Relaxed structures from a DFT study of atomic C adsorbed on Co/Si-terminated CoSi(100)

They can include metastable forms and reference structures, such as a clean host or a free molecule. Learned potentials proposed many of the starting structures, and made any amorphous part.

A slab (CCo48Si48), relaxed in rev-vdW-DF2 with the first 48 atoms held:
97
Lattice="12.4992 0 0 -3.1248 9.3744 0 0 0 20" pbc="T T F"
Co 0 2.219 6
Co 6.25 2.219 6
Co 3.125 5.344 6
Co 9.374 5.344 6
Co 0 8.469 6
Co 6.25 8.469 6
Si 0.983 0 6.055
Si 7.232 0 6.055
Si 4.107 3.125 6.055
Si 10.357 3.125 6.055
Si 0.983 6.25 6.055
Si 7.232 6.25 6.055
Si 4.687 0.58 6.874
Si 10.937 0.58 6.874
Co 2.468 1.562 6.929
Co 8.718 1.562 6.929
Si 1.562 3.704 6.874
Si 7.812 3.704 6.874
Co -0.657 4.687 6.929
Co 5.593 4.687 6.929
Si -1.562 6.829 6.874
Si 4.687 6.829 6.874
Co 2.468 7.812 6.929
Co 8.718 7.812 6.929
Co 4.687 2.468 8.21
Co 10.937 2.468 8.21
Co 1.562 5.593 8.21
Co 7.812 5.593 8.21
Co -1.562 8.718 8.21
Co 4.687 8.718 8.21
Si 0.58 1.562 8.264
Si 6.829 1.562 8.264
Si 3.704 4.687 8.264
Si 9.954 4.687 8.264
Si 0.58 7.812 8.264
Si 6.829 7.812 8.264
Co 5.344 0 9.139
Co 11.594 0 9.139
Si 3.125 0.983 9.084
Si 9.374 0.983 9.084
Co 2.219 3.125 9.139
Co 8.469 3.125 9.139
Si 0 4.107 9.084
Si 6.25 4.107 9.084
Co -0.906 6.25 9.139
Co 5.344 6.25 9.139
Si 3.125 7.232 9.084
Si 9.374 7.232 9.084
Co 0.009 2.212 10.442
Co 6.27 2.218 10.422
Co 3.137 5.335 10.418
Co 9.391 5.347 10.422
Co 0.015 8.474 10.435
Co 6.252 8.463 10.415
Si 0.984 0.013 10.493
Si 7.226 0.003 10.493
Si 4.117 3.114 10.494
Si 10.355 3.14 10.484
Si 7.233 6.249 10.483
Si 0.982 6.263 10.498
Si 10.915 0.561 11.297
Co 8.743 1.546 11.301
Si 1.568 3.719 11.282
Si 7.817 3.702 11.302
Co -0.647 4.685 11.305
Co 5.609 4.664 11.306
Si -1.556 6.836 11.297
Si 4.692 6.813 11.299
Co 2.495 7.778 11.307
Co 8.726 7.79 11.297
Si 4.684 0.556 11.352
Co 2.518 1.562 11.355
Co 4.799 2.499 12.613
Co 10.925 2.511 12.613
Co 1.614 5.613 12.607
Co 7.859 5.622 12.597
Co 4.741 8.731 12.602
Co -1.572 8.755 12.621
Si 6.913 1.55 12.825
Si 0.442 1.629 12.78
Si 6.855 7.788 12.822
Si 3.741 4.666 12.858
Si 9.985 4.7 12.851
Si 0.643 7.834 12.887
C 2.11 1.119 13.348
Co 2.196 3.083 13.384
Co 8.462 3.1 13.411
Co -0.908 6.234 13.399
Co 5.346 6.194 13.402
Co 2.331 9.281 13.432
Co 8.411 9.318 13.404
Si 9.431 0.959 13.49
Si 0.07 4.118 13.475
Si 6.359 4.087 13.483
Si 3.241 7.161 13.482
Si 9.449 7.195 13.463
Si 3.768 1.135 14.069

A slab (CCo48Si48), relaxed in rev-vdW-DF2 with the first 48 atoms held:
97
Lattice="12.4992 0 0 -3.1248 9.3744 0 0 0 20" pbc="T T F"
Co 0 2.219 6
Co 6.25 2.219 6
Co 3.125 5.344 6
Co 9.374 5.344 6
Co 0 8.469 6
Co 6.25 8.469 6
Si 0.983 0 6.055
Si 7.232 0 6.055
Si 4.107 3.125 6.055
Si 10.357 3.125 6.055
Si 0.983 6.25 6.055
Si 7.232 6.25 6.055
Si 4.687 0.58 6.874
Si 10.937 0.58 6.874
Co 2.468 1.562 6.929
Co 8.718 1.562 6.929
Si 1.562 3.704 6.874
Si 7.812 3.704 6.874
Co -0.657 4.687 6.929
Co 5.593 4.687 6.929
Si -1.562 6.829 6.874
Si 4.687 6.829 6.874
Co 2.468 7.812 6.929
Co 8.718 7.812 6.929
Co 4.687 2.468 8.21
Co 10.937 2.468 8.21
Co 1.562 5.593 8.21
Co 7.812 5.593 8.21
Co -1.562 8.718 8.21
Co 4.687 8.718 8.21
Si 0.58 1.562 8.264
Si 6.829 1.562 8.264
Si 3.704 4.687 8.264
Si 9.954 4.687 8.264
Si 0.58 7.812 8.264
Si 6.829 7.812 8.264
Co 5.344 0 9.139
Co 11.594 0 9.139
Si 3.125 0.983 9.084
Si 9.374 0.983 9.084
Co 2.219 3.125 9.139
Co 8.469 3.125 9.139
Si 0 4.107 9.084
Si 6.25 4.107 9.084
Co -0.906 6.25 9.139
Co 5.344 6.25 9.139
Si 3.125 7.232 9.084
Si 9.374 7.232 9.084
Co 0.01 2.205 10.426
Co 6.256 2.214 10.424
Co 3.146 5.341 10.411
Co 9.381 5.345 10.423
Co 0.012 8.455 10.437
Co 6.258 8.471 10.429
Si 0.995 0.005 10.529
Si 7.229 0.009 10.493
Si 4.109 3.128 10.481
Si 10.354 3.123 10.492
Si 0.997 6.227 10.454
Si 7.236 6.263 10.492
Si 4.665 0.59 11.319
Si 10.945 0.576 11.3
Co 8.726 1.536 11.314
Co 2.473 1.561 11.344
Si 1.547 3.695 11.281
Si 7.81 3.693 11.3
Co -0.65 4.67 11.289
Co 5.61 4.669 11.298
Si -1.567 6.828 11.31
Si 4.699 6.831 11.296
Co 2.489 7.795 11.297
Co 8.762 7.797 11.314
Co 4.747 2.534 12.604
Co 10.975 2.496 12.611
Co 1.621 5.587 12.59
Co 7.852 5.619 12.601
Co 4.709 8.746 12.621
Si 0.673 7.597 12.728
Co -1.401 8.716 12.711
Si 3.751 4.714 12.821
Si 9.969 4.665 12.825
Si 6.866 7.816 12.842
Si 6.833 1.524 12.855
Si 0.62 1.598 12.898
Co 8.448 3.065 13.401
Co 2.145 3.234 13.442
Co -0.973 6.184 13.431
Co 5.356 6.213 13.395
Co 2.145 9.295 13.447
Co 8.477 9.344 13.396
Si 9.472 0.947 13.469
Si 0.035 4.095 13.481
Si 6.35 4.079 13.467
Si 3.237 7.178 13.479
Si 9.433 7.205 13.487
Si 3.201 1.368 13.708
C 0.235 8.969 13.845
